Relaxed surfaces of AgGeP3Ac4 (R3m)

Miller indices refer to the conventional cell with roughly a = 9.0 Å, c = 11.0 Å. A slab's termination, or an adsorbate's site, needn't be the most stable one. Unless it was free, the lattice is the bulk crystal's, which may come from another functional.

A (10-11) slab (8 Ac, 2 Ag, 2 Ge and 6 P atoms), relaxed in r2SCAN+rVV10 with the first 9 atoms held:
18
Lattice="6.4557 0 0 0.0395 6.4556 0 0 0 27.1592" pbc="T T F"
Ac 4.775 4.745 12.639
Ac 1.776 1.765 12.686
P 4.921 1.596 12.804
P 1.626 4.911 12.804
Ag 0.017 0.016 14.355
Ge 1.622 1.612 15.942
P 4.96 4.93 15.944
Ac 4.824 1.786 16.115
Ac 1.816 4.813 16.115
Ag 1.515 1.506 7.286
P 4.892 4.862 9.642
Ac 4.91 1.597 9.689
Ge 1.678 1.668 9.688
Ac 1.627 4.9 9.689
Ac 4.968 4.938 19.038
Ac 1.654 1.644 19.14
P 4.89 1.68 19.145
P 1.71 4.879 19.145

A (10-11) slab (8 Ac, 2 Ag, 2 Ge and 6 P atoms), relaxed in r2SCAN+rVV10 with the first 8 atoms held:
18
Lattice="6.4557 0 0 0.0395 6.4556 0 0 0 25.7307" pbc="T T F"
Ge 1.622 1.612 11.202
P 4.96 4.93 11.205
Ac 4.824 1.786 11.375
Ac 1.816 4.813 11.375
Ac 1.816 1.805 14.402
Ac 4.814 4.785 14.355
P 4.96 1.635 14.52
P 1.665 4.95 14.52
Ac 1.827 1.816 8.017
P 4.941 1.607 8.11
Ac 4.735 4.706 8.079
P 1.637 4.931 8.11
Ag 0.049 0.048 9.6
Ag 0.06 0.059 16.089
P 4.974 4.944 17.5
Ge 1.629 1.619 17.677
Ac 4.811 1.867 17.718
Ac 1.897 4.8 17.718

A (21-31) slab (16 Ac, 4 Ag, 4 Ge and 12 P atoms), relaxed in r2SCAN+rVV10 with the first 18 atoms held:
36
Lattice="6.4557 0 0 0.1184 14.4702 0 0 0 25.997" pbc="T T F"
Ac 4.735 0.574 10.785
P 4.96 7.991 10.78
P 1.586 0.795 10.858
Ac 1.816 7.962 10.985
Ag 6.472 2.885 11.55
Ac 1.855 12.398 12.156
Ge 1.622 5.02 12.258
Ac 4.824 5.253 12.335
P 5 12.298 12.337
P 4.921 2.213 13.66
Ac 4.814 9.266 13.665
P 1.665 9.488 13.738
Ac 1.776 2.185 13.865
Ag 0.095 11.577 14.43
Ac 1.816 6.62 15.036
Ge 1.701 13.713 15.138
P 4.96 6.521 15.217
Ac 4.903 13.946 15.215
Ag 1.757 8.875 7.927
P 1.876 6.451 8.058
P 4.856 13.611 8.21
Ac 1.679 13.693 8.184
Ac 5.126 6.436 8.274
Ac 1.956 3.808 9.359
Ge 1.752 10.886 9.416
P 5.075 3.765 9.5
Ac 5.003 10.933 9.541
Ac 4.938 3.628 16.423
P 5.111 10.696 16.422
P 1.681 3.595 16.532
Ac 2.011 10.737 16.636
Ac 1.604 0.961 17.842
P 4.802 1.016 17.801
Ac 5.138 8.086 17.788
Ag 1.743 5.518 18.039
Ge 1.901 8.004 18.048

A (11-23) slab (16 Ac, 4 Ag, 4 Ge and 12 P atoms), relaxed in r2SCAN+rVV10 with the first 18 atoms held:
36
Lattice="6.4557 0 0 -0.0395 14.4 0 0 0 26.0715" pbc="T T F"
Ac 1.776 0.557 10.846
Ge 1.583 7.924 10.794
P 4.921 0.762 10.876
Ac 4.785 7.846 11.027
Ag 0.017 2.869 11.555
Ac 4.735 12.273 12.141
P 4.921 4.96 12.283
Ac 1.776 5.141 12.383
P 1.586 12.198 12.362
Ge 1.622 2.154 13.688
Ac 1.776 9.187 13.74
P 4.921 9.391 13.77
Ac 4.824 2.076 13.921
Ag 0.017 11.499 14.449
Ac 4.775 6.502 15.035
P 4.921 13.589 15.177
P 1.626 6.428 15.256
Ac 1.776 13.77 15.277
P 4.67 6.396 8.064
Ag 4.751 8.823 8.058
Ge 1.718 13.492 8.073
Ac 1.422 6.345 8.212
Ac 4.92 13.506 8.206
Ac 4.541 3.764 9.394
P 1.445 3.724 9.525
P 4.833 10.805 9.48
Ac 1.583 10.797 9.597
Ac 1.64 3.545 16.529
P 4.894 3.514 16.614
Ge 1.443 10.651 16.611
Ac 4.635 10.557 16.691
Ac 4.976 0.805 17.805
Ac 1.459 7.886 17.828
P 1.799 0.899 17.869
Ag 4.8 5.456 18.041
P 4.702 7.85 17.958
